Mg2SnPF3 (P4/mmm)

Mg2SnPF3 was modelled from Mg2SnPCl3 (P4/mmm; itself a randomly generated crystal) by replacing Cl by F.

LDA: plane-wave DFT (GPAW), gave the structure
SevenNet-l3i5: machine-learned potential, relaxed for itself

Computing times, on virtual CPUs of a shared server
Method | k-points | One run
LDA (GPAW) | 7×7×6 | 88 s on 2 CPUs
SevenNet-l3i5 | n/a | under 1 s on 1 CPU
One run is the wall time to compute the 7-atom cell from scratch, at fixed geometry with those k-points, plus any analysis of its bands, orbitals and charges, which differs between methods.

A machine-learned potential finds that this structure, once disturbed, distorts and gains at least 245 meV per atom. The density of states is a broadened average over interpolated bands, and can be 20% or more from the value at the Fermi level itself. The formation energy's elemental references include orthorhombic P.

Property | LDA | SevenNet-l3i5
Formation energy (eV/atom) | −1.833 | −1.882
Volume per atom (Å³) | 16.86 | 17.85
Bulk modulus (GPa) | n/a | 64
Density of states at E_F (states/eV per atom) | 0.12 | n/a

It has no band gap in LDA.

At 0 K, SevenNet-l3i5 finds it unstable, with imaginary vibration at the zone centre (down to 244i cm⁻¹).

data_Mg2SnPF3
_symmetry_space_group_name_H-M 'P4/mmm'
_symmetry_Int_Tables_number 123
_cell_length_a 4.765
_cell_length_b 4.765
_cell_length_c 5.196
_cell_angle_alpha 90
_cell_angle_beta 90
_cell_angle_gamma 90
loop_
_atom_site_label
_atom_site_fract_x
_atom_site_fract_y
_atom_site_fract_z
Mg1 0 0.5 0
P1 0.5 0.5 0
F1 0 0.5 0.5
F2 0 0 0
Sn1 0.5 0.5 0.5